Relaxed structures from a DFT study of the fcc Cu(111) / 7.5 S atoms per nm² / fcc Cu(111) junction

They can include metastable forms and reference structures, such as a clean host or a free molecule. Learned potentials proposed many of the starting structures, and made any amorphous part.

The stack (Cu126S5), relaxed in r2SCAN under constraints:
131
Lattice="8.7585 0 0 -4.3793 7.5851 0 0 0 34" pbc="T T F"
Cu 2.92 0 6.5
Cu 7.299 0 6.5
Cu 0.73 1.264 6.5
Cu 5.109 1.264 6.5
Cu -1.46 2.528 6.5
Cu 2.92 2.528 6.5
Cu 0.73 3.793 6.5
Cu 5.109 3.793 6.5
Cu -1.46 5.057 6.5
Cu 2.92 5.057 6.5
Cu -3.649 6.321 6.5
Cu 0.73 6.321 6.5
Cu 1.46 0 8.564
Cu 5.839 0 8.564
Cu -0.73 1.264 8.564
Cu 3.649 1.264 8.564
Cu 1.46 2.528 8.564
Cu 5.839 2.528 8.564
Cu -0.73 3.793 8.564
Cu 3.649 3.793 8.564
Cu -2.92 5.057 8.564
Cu 1.46 5.057 8.564
Cu -0.73 6.321 8.564
Cu 3.649 6.321 8.564
Cu 0.01 0 10.627
Cu 4.378 0 10.623
Cu 2.201 1.268 10.625
Cu 6.572 1.266 10.618
Cu 0.012 2.533 10.62
Cu 4.39 2.525 10.622
Cu -2.179 3.79 10.614
Cu 2.2 3.794 10.618
Cu 0.001 5.054 10.619
Cu 4.388 5.055 10.631
Cu -2.179 6.324 10.62
Cu 2.196 6.322 10.625
Cu 2.918 0.004 12.702
Cu 7.299 0.004 12.666
Cu 5.122 1.247 12.692
Cu 0.75 1.276 12.682
Cu -1.439 2.526 12.677
Cu 2.945 2.541 12.691
Cu 0.758 3.804 12.684
Cu 5.131 3.781 12.681
Cu -1.451 5.053 12.681
Cu 2.933 5.058 12.688
Cu -3.624 6.319 12.673
Cu 0.727 6.308 12.677
Cu -0.729 1.281 14.735
Cu 1.466 2.54 14.729
Cu 5.823 2.521 14.731
Cu -0.692 3.768 14.739
Cu -2.875 5.026 14.733
Cu -0.71 6.319 14.747
Cu 1.463 0.015 14.783
Cu 3.653 1.252 14.759
Cu 3.665 3.79 14.77
Cu 1.45 5.038 14.783
Cu 1.433 7.566 14.767
S 3.7 6.484 14.979
S 2.237 1.361 16.891
S 6.745 1.43 16.891
Cu 0.053 2.5 16.891
Cu 4.358 2.525 16.891
Cu 6.569 3.696 16.891
Cu 2.18 3.753 16.891
Cu 0.039 5.028 16.891
Cu 4.355 5.005 16.892
S -2.13 5.916 16.893
Cu 2.185 6.245 16.892
Cu 0.04 7.546 16.891
S 3.7 6.483 18.802
Cu 1.462 0.013 19
Cu -0.73 1.28 19.048
Cu 3.653 1.251 19.023
Cu -0.692 3.766 19.044
Cu 3.664 3.789 19.014
Cu 1.449 5.036 19.001
Cu -0.711 6.318 19.035
Cu 1.432 7.564 19.017
Cu 1.465 2.538 19.053
Cu 5.823 2.519 19.051
Cu -2.876 5.024 19.051
Cu 2.916 0.001 21.081
Cu 7.298 0.001 21.117
Cu 5.121 1.245 21.091
Cu 0.748 1.273 21.101
Cu -1.441 2.523 21.105
Cu 2.943 2.538 21.092
Cu 0.756 3.801 21.099
Cu 5.129 3.778 21.102
Cu -1.452 5.051 21.102
Cu 2.931 5.055 21.096
Cu -3.626 6.316 21.11
Cu 0.725 6.305 21.106
Cu 2.2 1.265 23.158
Cu 6.571 1.264 23.165
Cu 0.01 2.53 23.163
Cu 4.388 2.522 23.161
Cu -2.181 3.787 23.169
Cu 2.199 3.791 23.165
Cu -0.001 5.051 23.164
Cu 4.387 5.052 23.153
Cu -2.18 6.321 23.163
Cu 2.194 6.319 23.158
Cu -4.371 7.582 23.156
Cu -0.003 7.582 23.16
Cu 3.647 1.261 25.219
Cu 8.027 1.261 25.219
Cu 1.458 2.525 25.219
Cu 5.837 2.525 25.219
Cu -0.732 3.789 25.219
Cu 3.647 3.789 25.219
Cu 1.458 5.053 25.219
Cu 5.837 5.053 25.219
Cu -0.732 6.318 25.219
Cu 3.647 6.318 25.219
Cu -2.922 7.582 25.219
Cu 1.458 7.582 25.219
Cu 0.728 1.261 27.283
Cu 5.107 1.261 27.283
Cu 2.917 2.525 27.283
Cu 7.297 2.525 27.283
Cu 0.728 3.789 27.283
Cu 5.107 3.789 27.283
Cu -1.462 5.053 27.283
Cu 2.917 5.053 27.283
Cu 0.728 6.318 27.283
Cu 5.107 6.318 27.283
Cu -1.462 7.582 27.283
Cu 2.917 7.582 27.283

One of the parted halves (Cu65S4), relaxed in r2SCAN with the first 24 atoms held:
69
Lattice="8.7585 0 0 -4.3793 7.5851 0 0 0 34" pbc="T T F"
Cu 2.92 0 6.5
Cu 7.299 0 6.5
Cu 0.73 1.264 6.5
Cu 5.109 1.264 6.5
Cu -1.46 2.528 6.5
Cu 2.92 2.528 6.5
Cu 0.73 3.793 6.5
Cu 5.109 3.793 6.5
Cu -1.46 5.057 6.5
Cu 2.92 5.057 6.5
Cu -3.649 6.321 6.5
Cu 0.73 6.321 6.5
Cu 1.46 0 8.564
Cu 5.839 0 8.564
Cu -0.73 1.264 8.564
Cu 3.649 1.264 8.564
Cu 1.46 2.528 8.564
Cu 5.839 2.528 8.564
Cu -0.73 3.793 8.564
Cu 3.649 3.793 8.564
Cu -2.92 5.057 8.564
Cu 1.46 5.057 8.564
Cu -0.73 6.321 8.564
Cu 3.649 6.321 8.564
Cu -0.003 0.006 10.631
Cu 2.201 1.268 10.615
Cu 6.574 1.251 10.62
Cu 0.012 2.533 10.601
Cu 4.392 2.526 10.621
Cu -2.192 3.797 10.622
Cu 2.211 3.791 10.642
Cu 0.003 5.058 10.61
Cu 4.381 5.057 10.624
Cu -2.186 6.33 10.617
Cu 2.199 6.315 10.629
Cu 0.007 7.575 10.635
Cu -1.445 2.523 12.624
Cu 2.932 0.013 12.699
Cu 5.117 1.248 12.685
Cu 0.744 1.287 12.668
Cu 2.965 2.51 12.722
Cu 0.752 3.8 12.663
Cu 5.102 3.808 12.692
Cu -1.459 5.076 12.67
Cu 2.942 5.059 12.746
Cu -3.65 6.329 12.672
Cu 0.755 6.29 12.702
Cu 2.924 7.568 12.728
Cu 1.437 0.044 14.678
Cu -0.746 1.314 14.716
Cu 1.468 2.485 14.703
Cu 5.852 2.55 14.657
Cu -0.748 3.802 14.66
Cu -2.928 5.092 14.749
Cu -0.728 6.276 14.702
Cu 3.714 3.756 14.819
Cu 1.46 5.053 14.804
Cu 3.665 6.359 14.828
Cu 1.499 7.572 14.755
Cu 3.688 1.236 14.878
S 2.179 3.695 16.506
Cu 6.546 3.824 16.662
S 0.024 7.26 16.675
Cu 5.682 1.424 16.848
Cu 0.195 2.859 16.808
Cu -2.059 6.678 16.773
S 4.678 6.017 16.908
Cu 8.141 0.43 17.023
S 7.294 2.244 18.096

One of the parted halves (Cu60S), relaxed in r2SCAN with the first 24 atoms held:
61
Lattice="8.7585 0 0 -4.3793 7.5851 0 0 0 34" pbc="T T F"
Cu 0.634 1.084 25.145
Cu 5.014 1.084 25.145
Cu 2.824 2.349 25.145
Cu 7.203 2.349 25.145
Cu 0.634 3.613 25.145
Cu 5.014 3.613 25.145
Cu -1.555 4.877 25.145
Cu 2.824 4.877 25.145
Cu 0.634 6.141 25.145
Cu 5.014 6.141 25.145
Cu -1.555 7.405 25.145
Cu 2.824 7.405 25.145
Cu 2.094 1.084 27.209
Cu 6.473 1.084 27.209
Cu -0.096 2.349 27.209
Cu 4.284 2.349 27.209
Cu 2.094 3.613 27.209
Cu 6.473 3.613 27.209
Cu -0.096 4.877 27.209
Cu 4.284 4.877 27.209
Cu -2.285 6.141 27.209
Cu 2.094 6.141 27.209
Cu -0.096 7.405 27.209
Cu 4.284 7.405 27.209
S -3.001 7.401 17.32
Cu 0.603 1.147 18.907
Cu 4.982 6.069 18.905
Cu -1.468 7.402 18.916
Cu 5.048 1.087 19.005
Cu 2.838 2.359 18.991
Cu 7.193 2.364 19
Cu 0.633 3.634 18.998
Cu 5.015 3.584 18.996
Cu -1.541 4.86 18.987
Cu 2.814 4.854 19.001
Cu 0.668 6.131 19.004
Cu 2.816 7.401 18.996
Cu 2.099 1.071 21.015
Cu 6.495 1.079 21.039
Cu -0.075 2.329 21.008
Cu 4.284 2.338 21.035
Cu 2.101 3.598 21.035
Cu 6.481 3.622 21.035
Cu -0.095 4.882 21.035
Cu 4.303 4.889 21.009
Cu -2.281 6.147 21.014
Cu 2.116 6.141 21.037
Cu -0.103 7.403 21.012
Cu 4.308 7.402 21.011
Cu 3.556 1.083 23.089
Cu 7.941 1.08 23.091
Cu 1.37 2.345 23.092
Cu 5.749 2.348 23.078
Cu -0.818 3.605 23.082
Cu 3.561 3.619 23.082
Cu 1.369 4.877 23.078
Cu 5.749 4.878 23.092
Cu -0.823 6.141 23.089
Cu 3.562 6.144 23.09
Cu -3.009 7.404 23.086
Cu 1.362 7.405 23.081

One of the parted halves (Cu61S2), relaxed in r2SCAN with the first 24 atoms held:
63
Lattice="8.7585 0 0 -4.3793 7.5851 0 0 0 34" pbc="T T F"
Cu 2.92 0 6.5
Cu 7.299 0 6.5
Cu 0.73 1.264 6.5
Cu 5.109 1.264 6.5
Cu -1.46 2.528 6.5
Cu 2.92 2.528 6.5
Cu 0.73 3.793 6.5
Cu 5.109 3.793 6.5
Cu -1.46 5.057 6.5
Cu 2.92 5.057 6.5
Cu -3.649 6.321 6.5
Cu 0.73 6.321 6.5
Cu 1.46 0 8.564
Cu 5.839 0 8.564
Cu -0.73 1.264 8.564
Cu 3.649 1.264 8.564
Cu 1.46 2.528 8.564
Cu 5.839 2.528 8.564
Cu -0.73 3.793 8.564
Cu 3.649 3.793 8.564
Cu -2.92 5.057 8.564
Cu 1.46 5.057 8.564
Cu -0.73 6.321 8.564
Cu 3.649 6.321 8.564
Cu 0.005 -0.001 10.603
Cu 2.208 1.265 10.615
Cu 6.575 1.263 10.601
Cu 0.014 2.542 10.613
Cu 4.383 2.521 10.645
Cu -2.188 3.803 10.614
Cu 2.192 3.793 10.628
Cu 0.008 5.055 10.627
Cu 4.38 5.057 10.63
Cu -2.19 6.317 10.646
Cu 2.194 6.318 10.622
Cu 0.009 7.58 10.628
Cu 0.755 1.268 12.63
Cu -1.451 2.542 12.63
Cu 2.935 0.002 12.67
Cu 5.148 1.24 12.703
Cu 2.908 2.536 12.705
Cu 5.122 3.797 12.67
Cu -1.429 5.04 12.708
Cu 2.921 5.061 12.698
Cu 0.751 6.315 12.699
Cu 5.086 6.331 12.705
Cu 2.925 7.573 12.678
Cu 0.743 3.795 12.751
Cu -0.705 1.293 14.569
Cu 3.664 1.267 14.703
Cu 5.831 2.544 14.699
Cu 3.684 3.778 14.707
Cu -2.911 5.064 14.704
Cu -0.746 6.336 14.708
Cu -2.888 7.579 14.699
Cu 5.811 0.036 14.833
Cu 1.522 2.505 14.821
Cu -0.768 3.825 14.828
Cu 1.463 5.051 14.779
Cu 3.706 6.307 14.83
S -0.038 2.436 16.506
S 2.172 6.278 16.576
Cu 7.624 0.551 16.742

One of the parted halves (Cu64S3), relaxed in r2SCAN with the first 24 atoms held:
67
Lattice="8.7585 0 0 -4.3793 7.5851 0 0 0 34" pbc="T T F"
Cu 0.634 1.084 25.145
Cu 5.014 1.084 25.145
Cu 2.824 2.349 25.145
Cu 7.203 2.349 25.145
Cu 0.634 3.613 25.145
Cu 5.014 3.613 25.145
Cu -1.555 4.877 25.145
Cu 2.824 4.877 25.145
Cu 0.634 6.141 25.145
Cu 5.014 6.141 25.145
Cu -1.555 7.405 25.145
Cu 2.824 7.405 25.145
Cu 2.094 1.084 27.209
Cu 6.473 1.084 27.209
Cu -0.096 2.349 27.209
Cu 4.284 2.349 27.209
Cu 2.094 3.613 27.209
Cu 6.473 3.613 27.209
Cu -0.096 4.877 27.209
Cu 4.284 4.877 27.209
Cu -2.285 6.141 27.209
Cu 2.094 6.141 27.209
Cu -0.096 7.405 27.209
Cu 4.284 7.405 27.209
S -0.559 1.838 16.616
S 3.82 2.857 16.619
Cu 3.836 0.707 16.908
Cu 5.965 2.246 16.943
Cu 1.585 2.448 16.943
Cu -0.544 3.987 16.908
S -0.94 6.14 17.031
Cu 0.648 6.141 18.821
Cu 0.62 1.075 18.91
Cu 4.999 3.622 18.909
Cu 5.073 1.067 19.044
Cu 2.877 2.338 18.989
Cu 7.256 2.359 18.99
Cu 0.694 3.63 19.043
Cu -1.611 4.887 18.986
Cu 2.825 4.888 18.978
Cu 4.97 6.141 19.024
Cu -1.611 7.395 18.986
Cu 2.825 7.395 18.978
Cu 2.1 1.084 20.987
Cu 6.497 1.091 21.041
Cu 4.302 2.342 21.044
Cu -0.077 2.355 21.044
Cu 2.118 3.606 21.041
Cu 6.479 3.613 20.987
Cu -0.098 4.887 21.019
Cu 4.294 4.857 21.017
Cu 2.065 6.141 20.974
Cu -0.098 7.395 21.019
Cu 4.294 7.425 21.017
Cu -2.287 6.141 21.057
Cu 3.551 1.081 23.089
Cu 7.937 1.082 23.092
Cu 1.371 2.345 23.089
Cu 5.75 2.352 23.089
Cu -0.828 3.616 23.089
Cu 3.557 3.615 23.092
Cu 1.367 4.878 23.081
Cu 5.742 4.871 23.091
Cu -0.822 6.141 23.093
Cu 3.547 6.141 23.057
Cu -3.016 7.411 23.091
Cu 1.367 7.404 23.081

One of the parted halves (Cu60S2), relaxed in r2SCAN with the first 24 atoms held:
62
Lattice="8.7585 0 0 -4.3793 7.5851 0 0 0 34" pbc="T T F"
Cu 2.92 0 6.5
Cu 7.299 0 6.5
Cu 0.73 1.264 6.5
Cu 5.109 1.264 6.5
Cu -1.46 2.528 6.5
Cu 2.92 2.528 6.5
Cu 0.73 3.793 6.5
Cu 5.109 3.793 6.5
Cu -1.46 5.057 6.5
Cu 2.92 5.057 6.5
Cu -3.649 6.321 6.5
Cu 0.73 6.321 6.5
Cu 1.46 0 8.564
Cu 5.839 0 8.564
Cu -0.73 1.264 8.564
Cu 3.649 1.264 8.564
Cu 1.46 2.528 8.564
Cu 5.839 2.528 8.564
Cu -0.73 3.793 8.564
Cu 3.649 3.793 8.564
Cu -2.92 5.057 8.564
Cu 1.46 5.057 8.564
Cu -0.73 6.321 8.564
Cu 3.649 6.321 8.564
Cu 4.39 0.004 10.621
Cu 2.194 1.265 10.634
Cu 6.576 1.265 10.614
Cu 0.005 2.536 10.623
Cu 4.39 2.526 10.621
Cu -2.184 3.794 10.626
Cu 2.189 3.797 10.621
Cu 0.004 5.06 10.615
Cu 4.383 5.056 10.615
Cu -2.19 6.319 10.621
Cu 2.196 6.322 10.626
Cu -4.374 7.58 10.622
Cu 7.3 0.001 12.685
Cu 0.723 1.266 12.663
Cu 5.137 1.266 12.714
Cu -1.458 2.531 12.685
Cu 2.938 2.545 12.661
Cu 0.734 3.809 12.708
Cu 5.125 3.801 12.685
Cu -1.446 5.051 12.682
Cu 2.933 5.067 12.682
Cu 0.746 6.316 12.686
Cu 5.113 6.309 12.708
Cu -1.441 7.572 12.662
Cu 1.486 0.033 14.691
Cu -0.707 1.267 14.707
Cu 3.624 1.266 14.692
Cu 1.486 2.5 14.691
Cu 3.649 3.782 14.705
Cu -0.73 6.336 14.705
Cu 5.799 0.04 14.781
Cu 5.799 2.494 14.781
Cu -0.661 3.771 14.773
Cu 1.46 4.995 14.778
Cu -2.919 5.124 14.777
Cu 3.717 6.348 14.774
S -2.176 3.803 16.373
S 2.203 6.317 16.375

One of the parted halves (Cu65S3), relaxed in r2SCAN with the first 24 atoms held:
68
Lattice="8.7585 0 0 -4.3793 7.5851 0 0 0 34" pbc="T T F"
Cu 0.634 1.084 25.145
Cu 5.014 1.084 25.145
Cu 2.824 2.349 25.145
Cu 7.203 2.349 25.145
Cu 0.634 3.613 25.145
Cu 5.014 3.613 25.145
Cu -1.555 4.877 25.145
Cu 2.824 4.877 25.145
Cu 0.634 6.141 25.145
Cu 5.014 6.141 25.145
Cu -1.555 7.405 25.145
Cu 2.824 7.405 25.145
Cu 2.094 1.084 27.209
Cu 6.473 1.084 27.209
Cu -0.096 2.349 27.209
Cu 4.284 2.349 27.209
Cu 2.094 3.613 27.209
Cu 6.473 3.613 27.209
Cu -0.096 4.877 27.209
Cu 4.284 4.877 27.209
Cu -2.285 6.141 27.209
Cu 2.094 6.141 27.209
Cu -0.096 7.405 27.209
Cu 4.284 7.405 27.209
S 5.311 2.999 16.418
S 1.228 4.317 16.792
S -2.464 7.17 16.825
Cu 3.263 3.579 16.866
Cu -2.867 5.045 16.851
Cu 6.42 1.176 16.996
Cu 2.076 6.313 16.966
Cu 4.146 7.52 16.962
Cu 5.045 3.556 18.833
Cu 0.641 3.606 18.88
Cu -1.538 7.408 18.896
Cu 0.654 1.1 18.988
Cu 5.003 1.062 19.026
Cu 2.837 2.349 19.034
Cu 7.238 2.354 19.019
Cu -1.551 4.867 19.024
Cu 2.842 4.89 18.98
Cu 0.621 6.137 18.987
Cu 5.015 6.137 18.965
Cu 2.807 7.45 18.993
Cu 2.112 1.075 21.024
Cu -0.061 2.361 20.996
Cu 4.303 2.361 21.024
Cu 2.099 3.619 21.033
Cu 6.468 3.611 21.019
Cu -0.083 4.865 21.019
Cu 4.303 4.865 20.968
Cu -2.277 6.145 21.031
Cu 2.111 6.143 21.031
Cu -0.107 7.39 21.001
Cu 4.292 7.397 21.03
Cu 6.486 1.082 21.063
Cu 3.566 1.086 23.084
Cu 7.945 1.089 23.088
Cu 1.37 2.347 23.09
Cu 5.748 2.352 23.092
Cu -0.824 3.608 23.082
Cu 3.561 3.62 23.082
Cu 1.368 4.878 23.085
Cu 5.742 4.877 23.081
Cu -0.818 6.139 23.089
Cu 3.562 6.136 23.091
Cu -3.008 7.406 23.086
Cu 1.361 7.402 23.089

One of the parted halves (Cu60S), relaxed in r2SCAN with the first 24 atoms held:
61
Lattice="8.7585 0 0 -4.3793 7.5851 0 0 0 34" pbc="T T F"
Cu 2.92 0 6.5
Cu 7.299 0 6.5
Cu 0.73 1.264 6.5
Cu 5.109 1.264 6.5
Cu -1.46 2.528 6.5
Cu 2.92 2.528 6.5
Cu 0.73 3.793 6.5
Cu 5.109 3.793 6.5
Cu -1.46 5.057 6.5
Cu 2.92 5.057 6.5
Cu -3.649 6.321 6.5
Cu 0.73 6.321 6.5
Cu 1.46 0 8.564
Cu 5.839 0 8.564
Cu -0.73 1.264 8.564
Cu 3.649 1.264 8.564
Cu 1.46 2.528 8.564
Cu 5.839 2.528 8.564
Cu -0.73 3.793 8.564
Cu 3.649 3.793 8.564
Cu -2.92 5.057 8.564
Cu 1.46 5.057 8.564
Cu -0.73 6.321 8.564
Cu 3.649 6.321 8.564
Cu 0.008 0.003 10.617
Cu 4.382 -0.001 10.619
Cu 2.197 1.263 10.622
Cu 6.568 1.263 10.626
Cu 0.008 2.524 10.617
Cu 4.382 2.526 10.618
Cu -2.184 3.791 10.63
Cu 2.196 3.79 10.616
Cu 0.008 5.049 10.626
Cu 4.387 5.063 10.624
Cu -2.184 6.322 10.615
Cu 2.194 6.321 10.63
Cu 2.924 0.006 12.692
Cu 7.321 0.001 12.67
Cu 0.753 1.261 12.696
Cu 5.103 1.263 12.692
Cu -1.437 2.524 12.672
Cu 2.923 2.517 12.691
Cu 0.749 3.775 12.698
Cu 5.11 3.783 12.671
Cu 2.926 5.044 12.672
Cu -1.452 5.067 12.673
Cu -3.63 6.333 12.696
Cu 0.73 6.328 12.672
Cu 8.02 1.261 14.712
Cu 5.871 2.531 14.704
Cu -0.741 3.808 14.71
Cu 3.664 3.803 14.714
Cu 5.838 5.029 14.709
Cu 1.458 5.078 14.707
Cu -0.716 6.304 14.718
Cu 3.638 6.299 14.706
Cu 1.492 7.576 14.702
Cu 3.735 1.26 14.784
Cu 1.428 2.594 14.798
Cu -2.952 7.513 14.796
S 2.2 1.26 16.382

One of the parted halves (Cu65S4), relaxed in r2SCAN with the first 24 atoms held:
69
Lattice="8.7585 0 0 -4.3793 7.5851 0 0 0 34" pbc="T T F"
Cu 0.634 1.084 25.145
Cu 5.014 1.084 25.145
Cu 2.824 2.349 25.145
Cu 7.203 2.349 25.145
Cu 0.634 3.613 25.145
Cu 5.014 3.613 25.145
Cu -1.555 4.877 25.145
Cu 2.824 4.877 25.145
Cu 0.634 6.141 25.145
Cu 5.014 6.141 25.145
Cu -1.555 7.405 25.145
Cu 2.824 7.405 25.145
Cu 2.094 1.084 27.209
Cu 6.473 1.084 27.209
Cu -0.096 2.349 27.209
Cu 4.284 2.349 27.209
Cu 2.094 3.613 27.209
Cu 6.473 3.613 27.209
Cu -0.096 4.877 27.209
Cu 4.284 4.877 27.209
Cu -2.285 6.141 27.209
Cu 2.094 6.141 27.209
Cu -0.096 7.405 27.209
Cu 4.284 7.405 27.209
S 6.759 1.331 15.631
Cu -0.969 2.998 16.746
Cu 8.369 0.454 16.841
Cu 5.24 2.349 16.834
Cu 2.312 1.523 16.938
S -2.824 7.073 16.942
S 3.382 3.463 17.058
S 0.01 4.927 17.127
Cu 1.46 7.428 17.058
Cu 0.64 3.575 18.898
Cu -1.562 4.842 18.854
Cu 2.834 4.907 18.872
Cu 5.021 6.169 18.9
Cu -1.505 7.414 18.895
Cu 0.655 1.116 19.004
Cu 5.031 1.068 19.043
Cu 7.181 2.293 18.995
Cu 5.039 3.621 18.967
Cu 0.659 6.137 18.957
Cu 2.851 7.394 19.048
Cu 2.869 2.373 19.105
Cu 2.13 1.072 21.04
Cu -0.066 2.342 21.008
Cu 2.082 3.628 21.03
Cu 6.474 3.626 20.984
Cu -0.095 4.865 21.003
Cu 4.282 4.899 20.968
Cu -2.269 6.124 20.962
Cu 2.099 6.118 21.013
Cu -0.102 7.388 21.01
Cu 4.313 7.398 21.048
Cu 6.497 1.091 21.078
Cu 4.311 2.353 21.087
Cu 3.568 1.08 23.109
Cu 7.95 1.083 23.098
Cu 1.373 2.346 23.099
Cu 5.759 2.358 23.104
Cu -0.824 3.608 23.064
Cu 3.559 3.629 23.081
Cu 1.362 4.879 23.09
Cu 5.743 4.879 23.071
Cu -0.827 6.136 23.076
Cu 3.554 6.139 23.088
Cu -2.999 7.398 23.08
Cu 1.366 7.401 23.079

One of the parted halves (Cu64S3), relaxed in r2SCAN with the first 24 atoms held:
67
Lattice="8.7585 0 0 -4.3793 7.5851 0 0 0 34" pbc="T T F"
Cu 2.92 0 6.5
Cu 7.299 0 6.5
Cu 0.73 1.264 6.5
Cu 5.109 1.264 6.5
Cu -1.46 2.528 6.5
Cu 2.92 2.528 6.5
Cu 0.73 3.793 6.5
Cu 5.109 3.793 6.5
Cu -1.46 5.057 6.5
Cu 2.92 5.057 6.5
Cu -3.649 6.321 6.5
Cu 0.73 6.321 6.5
Cu 1.46 0 8.564
Cu 5.839 0 8.564
Cu -0.73 1.264 8.564
Cu 3.649 1.264 8.564
Cu 1.46 2.528 8.564
Cu 5.839 2.528 8.564
Cu -0.73 3.793 8.564
Cu 3.649 3.793 8.564
Cu -2.92 5.057 8.564
Cu 1.46 5.057 8.564
Cu -0.73 6.321 8.564
Cu 3.649 6.321 8.564
Cu 4.39 0.002 10.619
Cu 2.197 1.268 10.606
Cu 6.587 1.261 10.628
Cu 0.006 2.53 10.626
Cu 4.386 2.534 10.611
Cu -2.181 3.789 10.628
Cu 2.189 3.797 10.605
Cu -0.007 5.059 10.634
Cu 4.387 5.054 10.635
Cu -2.187 6.309 10.637
Cu 2.197 6.328 10.626
Cu 4.384 7.573 10.613
Cu -1.447 7.582 12.646
Cu 0.746 1.245 12.651
Cu 5.131 1.273 12.662
Cu -1.435 2.532 12.704
Cu 2.931 2.541 12.669
Cu 0.733 3.804 12.679
Cu 5.126 3.793 12.695
Cu 2.924 5.059 12.677
Cu -3.64 6.309 12.718
Cu 0.74 6.337 12.672
Cu 2.947 7.575 12.729
Cu -1.457 5.032 12.764
Cu -0.687 1.214 14.735
Cu 3.661 1.281 14.687
Cu 5.854 2.52 14.72
Cu 1.461 2.562 14.664
Cu 3.595 3.778 14.723
Cu 1.436 5.118 14.704
Cu -0.711 6.331 14.742
Cu -2.85 7.566 14.714
Cu 5.86 0.016 14.762
Cu -2.857 5.051 14.841
Cu 3.638 6.324 14.815
Cu -0.698 3.8 14.863
S 4.364 4.963 16.504
S 0.087 2.336 16.619
Cu 4.287 0.084 16.654
Cu 2.169 1.384 16.656
Cu 6.782 1.405 16.841
Cu 4.437 2.768 16.866
S 5.128 1.237 18.262

One of the parted halves (Cu61S2), relaxed in r2SCAN with the first 24 atoms held:
63
Lattice="8.7585 0 0 -4.3793 7.5851 0 0 0 34" pbc="T T F"
Cu 0.634 1.084 25.145
Cu 5.014 1.084 25.145
Cu 2.824 2.349 25.145
Cu 7.203 2.349 25.145
Cu 0.634 3.613 25.145
Cu 5.014 3.613 25.145
Cu -1.555 4.877 25.145
Cu 2.824 4.877 25.145
Cu 0.634 6.141 25.145
Cu 5.014 6.141 25.145
Cu -1.555 7.405 25.145
Cu 2.824 7.405 25.145
Cu 2.094 1.084 27.209
Cu 6.473 1.084 27.209
Cu -0.096 2.349 27.209
Cu 4.284 2.349 27.209
Cu 2.094 3.613 27.209
Cu 6.473 3.613 27.209
Cu -0.096 4.877 27.209
Cu 4.284 4.877 27.209
Cu -2.285 6.141 27.209
Cu 2.094 6.141 27.209
Cu -0.096 7.405 27.209
Cu 4.284 7.405 27.209
Cu -0.858 3.533 17.053
S 1.052 2.429 17.157
S 5.985 4.627 17.157
Cu 0.595 1.033 18.872
Cu 2.804 2.352 18.869
Cu 4.999 3.544 18.875
Cu 5.038 6.116 18.863
Cu 5.007 1.052 18.996
Cu 7.177 2.293 19.046
Cu 0.667 3.68 19.016
Cu -1.5 4.931 19.016
Cu 2.836 4.899 19.024
Cu 0.661 6.172 19.028
Cu -1.532 7.421 19.022
Cu 2.81 7.377 18.994
Cu 4.323 7.396 20.948
Cu 2.086 1.098 21.003
Cu 6.481 1.08 21.047
Cu -0.084 2.344 21.036
Cu 4.271 2.368 20.953
Cu 2.109 3.61 21.04
Cu 6.479 3.612 21.039
Cu -0.091 4.868 21.048
Cu 4.315 4.868 21.002
Cu -2.281 6.144 21.038
Cu 2.111 6.13 21.054
Cu -0.1 7.405 21.053
Cu 3.558 1.095 23.071
Cu 7.943 1.071 23.081
Cu 1.372 2.348 23.087
Cu 5.734 2.347 23.08
Cu -0.825 3.604 23.106
Cu 3.564 3.616 23.085
Cu 1.37 4.873 23.101
Cu 5.748 4.878 23.087
Cu -0.824 6.14 23.101
Cu 3.57 6.145 23.072
Cu -3.011 7.411 23.086
Cu 1.367 7.401 23.083

One of the parted halves (Cu60S2), relaxed in r2SCAN with the first 24 atoms held:
62
Lattice="8.7585 0 0 -4.3793 7.5851 0 0 0 34" pbc="T T F"
Cu 2.92 0 6.5
Cu 7.299 0 6.5
Cu 0.73 1.264 6.5
Cu 5.109 1.264 6.5
Cu -1.46 2.528 6.5
Cu 2.92 2.528 6.5
Cu 0.73 3.793 6.5
Cu 5.109 3.793 6.5
Cu -1.46 5.057 6.5
Cu 2.92 5.057 6.5
Cu -3.649 6.321 6.5
Cu 0.73 6.321 6.5
Cu 1.46 0 8.564
Cu 5.839 0 8.564
Cu -0.73 1.264 8.564
Cu 3.649 1.264 8.564
Cu 1.46 2.528 8.564
Cu 5.839 2.528 8.564
Cu -0.73 3.793 8.564
Cu 3.649 3.793 8.564
Cu -2.92 5.057 8.564
Cu 1.46 5.057 8.564
Cu -0.73 6.321 8.564
Cu 3.649 6.321 8.564
Cu 0.007 0 10.614
Cu 4.384 0 10.634
Cu 2.195 1.27 10.623
Cu 6.58 1.261 10.621
Cu 0.006 2.528 10.627
Cu 4.378 2.531 10.621
Cu -2.186 3.79 10.615
Cu 2.194 3.795 10.615
Cu -0.001 5.054 10.621
Cu 4.385 5.056 10.627
Cu -2.184 6.315 10.623
Cu 2.2 6.324 10.621
Cu 2.913 0 12.664
Cu 7.327 0 12.715
Cu 0.731 1.265 12.685
Cu 5.128 1.278 12.662
Cu -1.444 2.535 12.686
Cu 2.923 2.542 12.708
Cu 0.744 3.784 12.682
Cu 5.123 3.8 12.682
Cu -1.456 5.042 12.708
Cu 2.936 5.05 12.686
Cu -3.648 6.32 12.685
Cu 0.749 6.306 12.661
Cu 1.482 0 14.707
Cu 5.814 0 14.692
Cu 3.676 1.233 14.691
Cu 5.839 2.515 14.706
Cu 1.46 5.069 14.706
Cu -0.703 6.351 14.691
Cu 7.989 1.226 14.782
Cu 1.528 2.504 14.773
Cu 3.65 3.728 14.778
Cu -0.73 3.856 14.778
Cu -2.851 5.08 14.773
Cu 3.61 6.358 14.782
S 0.014 2.535 16.375
S 4.393 5.049 16.375
